Relaxed structures: Sr(111) on W-ended WC(0001) (tungsten carbide structure)

The metal film is strained to fit the substrate, and the learned potential PET-MAD placed it. DFT then relaxed the substrate's upper half and the film's two nearest planes, with the rest of the film rigid.

The substrate's slab alone (48 C and 48 W atoms), relaxed in r2SCAN+rVV10:
96
Lattice="11.6268 0 0 5.8134 10.0691 0 0 0 31.3241" pbc="T T F"
C 1.447 0.84 5.5
C 4.353 0.84 5.5
C 7.26 0.84 5.5
C 10.167 0.84 5.5
C 2.9 3.357 5.5
C 5.807 3.357 5.5
C 8.713 3.357 5.5
C 11.62 3.357 5.5
C 4.353 5.874 5.5
C 7.26 5.874 5.5
C 10.167 5.874 5.5
C 13.073 5.874 5.5
C 5.807 8.392 5.5
C 8.713 8.392 5.5
C 11.62 8.392 5.5
C 14.527 8.392 5.5
W 2.904 0.001 6.59
W 5.81 0.001 6.59
W 8.717 0.001 6.59
W 11.624 0.001 6.59
W 4.357 2.518 6.59
W 7.263 2.518 6.59
W 10.17 2.518 6.59
W 13.077 2.518 6.59
W 5.81 5.036 6.59
W 8.717 5.036 6.59
W 11.624 5.036 6.59
W 14.53 5.036 6.59
W 7.263 7.553 6.59
W 10.17 7.553 6.59
W 13.077 7.553 6.59
W 15.984 7.553 6.59
C 1.453 0.839 8.089
C 4.36 0.839 8.089
C 7.267 0.839 8.089
C 10.173 0.839 8.089
C 2.907 3.356 8.089
C 5.813 3.356 8.089
C 8.72 3.356 8.089
C 11.627 3.356 8.089
C 4.36 5.874 8.089
C 7.267 5.874 8.089
C 10.173 5.874 8.089
C 13.08 5.874 8.089
C 5.813 8.391 8.089
C 8.72 8.391 8.089
C 11.627 8.391 8.089
C 14.533 8.391 8.089
W -0.001 -0.001 9.461
W 2.905 -0.001 9.461
W 5.812 -0.001 9.461
W 8.719 -0.001 9.461
W 1.452 2.517 9.461
W 4.359 2.517 9.461
W 7.265 2.517 9.461
W 10.172 2.517 9.461
W 2.905 5.034 9.461
W 5.812 5.034 9.461
W 8.719 5.034 9.461
W 11.626 5.034 9.461
W 4.359 7.551 9.461
W 7.265 7.551 9.461
W 10.172 7.551 9.461
W 13.079 7.551 9.461
C 1.452 0.839 10.905
C 4.358 0.839 10.905
C 7.265 0.839 10.905
C 10.172 0.839 10.905
C 2.905 3.356 10.905
C 5.812 3.356 10.905
C 8.719 3.356 10.905
C 11.625 3.356 10.905
C 4.358 5.873 10.905
C 7.265 5.873 10.905
C 10.172 5.873 10.905
C 13.079 5.873 10.905
C 5.812 8.39 10.905
C 8.719 8.39 10.905
C 11.625 8.39 10.905
C 14.532 8.39 10.905
W 2.905 -0.001 12.26
W 5.812 -0.001 12.26
W 8.719 -0.001 12.26
W 11.625 -0.001 12.26
W 4.358 2.517 12.26
W 7.265 2.517 12.26
W 10.172 2.517 12.26
W 13.079 2.517 12.26
W 5.812 5.034 12.26
W 8.719 5.034 12.26
W 11.625 5.034 12.26
W 14.532 5.034 12.26
W 7.265 7.551 12.26
W 10.172 7.551 12.26
W 13.078 7.551 12.26
W 15.985 7.551 12.26

The strained film alone (28 Sr atoms), relaxed in r2SCAN+rVV10:
28
Lattice="11.6268 0 0 5.8134 10.0691 0 0 0 31.3241" pbc="T T F"
Sr 3.577 0.507 14.676
Sr 7.729 1.946 14.676
Sr 11.881 3.384 14.676
Sr 4.407 4.822 14.676
Sr 8.559 6.261 14.676
Sr 12.712 7.699 14.676
Sr 16.864 9.138 14.676
Sr 6.068 0.035 18.112
Sr 10.22 1.474 18.112
Sr 2.746 2.912 18.112
Sr 6.898 4.351 18.112
Sr 11.051 5.789 18.112
Sr 15.203 7.227 18.112
Sr 7.729 8.666 18.112
Sr 1.081 0.986 21.57
Sr 5.233 2.425 21.57
Sr 9.385 3.863 21.57
Sr 13.538 5.302 21.57
Sr 6.063 6.74 21.57
Sr 10.216 8.179 21.57
Sr 14.368 9.617 21.57
Sr 3.572 0.507 25.072
Sr 7.724 1.945 25.072
Sr 11.877 3.384 25.072
Sr 4.403 4.822 25.072
Sr 8.555 6.261 25.072
Sr 12.707 7.699 25.072
Sr 16.86 9.138 25.072
